BaPbPBr (Pmm2)

BaPbPBr was derived from BaPbPI (Pmm2; itself a randomly generated crystal) by replacing I by Br.

How was it computed?
We optimised the atoms and lattice with plane-wave r2SCAN in VASP, keeping the symmetry. We then ran the hybrid HSE06 (VASP) on the result. For comparison we relaxed it with PBEsol (VASP) and TPSS (VASP).

Computing times, on virtual CPUs of a shared Intel Xeon server
Method | k-points | One run
r2SCAN (VASP) | 6×5×3 | not given
r2SCAN (GPAW) | 6×5×3 | 1.9 min on 2 CPUs
PBEsol (VASP) | 6×5×3 | not given
TPSS (VASP) | 6×5×3 | not given
HSE06 (VASP) | 4×3×2 | not given
One run is the wall time to compute the 4-atom cell from scratch, at fixed geometry with those k-points, plus any analysis of its bands, orbitals and charges, which differs between methods.

Spin-orbit coupling is left out of the properties listed below, though the crystal holds Pb. The formation energy's elemental references include the Br2 molecule and orthorhombic P.

What does the calculation predict?
Property | Method and value
Band gap (eV) | r2SCAN gives 0.36, HSE06 gives 0.71, PBEsol gives 0.12, TPSS gives 0.27
Formation energy (eV/atom) | r2SCAN gives −0.975, PBEsol gives −0.781
Volume per atom (Å³) | r2SCAN gives 44.70, PBEsol gives 42.56, TPSS gives 46.25
Harmonic-mean electron mass (m_e) | r2SCAN gives 0.597
Highest TO phonon at Γ (cm⁻¹) | PBEsol gives 263

In r2SCAN the gap is indirect; the conduction edge is mainly Pb p. The machine-learned potential MACE-MPA-0 has no result, as it relaxes the parent to another structure.

What is known of its stability?
At 0 K, PBEsol finds it unstable, with imaginary vibration at the zone centre (down to 36i cm⁻¹).

Where are the atoms?
data_BaPbPBr
_symmetry_space_group_name_H-M 'Pmm2'
_symmetry_Int_Tables_number 25
_cell_length_a 4.264
_cell_length_b 5.275
_cell_length_c 7.949
_cell_angle_alpha 90
_cell_angle_beta 90
_cell_angle_gamma 90
loop_
_atom_site_label
_atom_site_fract_x
_atom_site_fract_y
_atom_site_fract_z
P1 0.5 0 0.3129
Br1 0 0.5 0.82
Ba1 0.5 0.5 0.1059
Pb1 0 0 0.525

Ba has 2 Br at 3.12 and 2 P at 3.11 Å.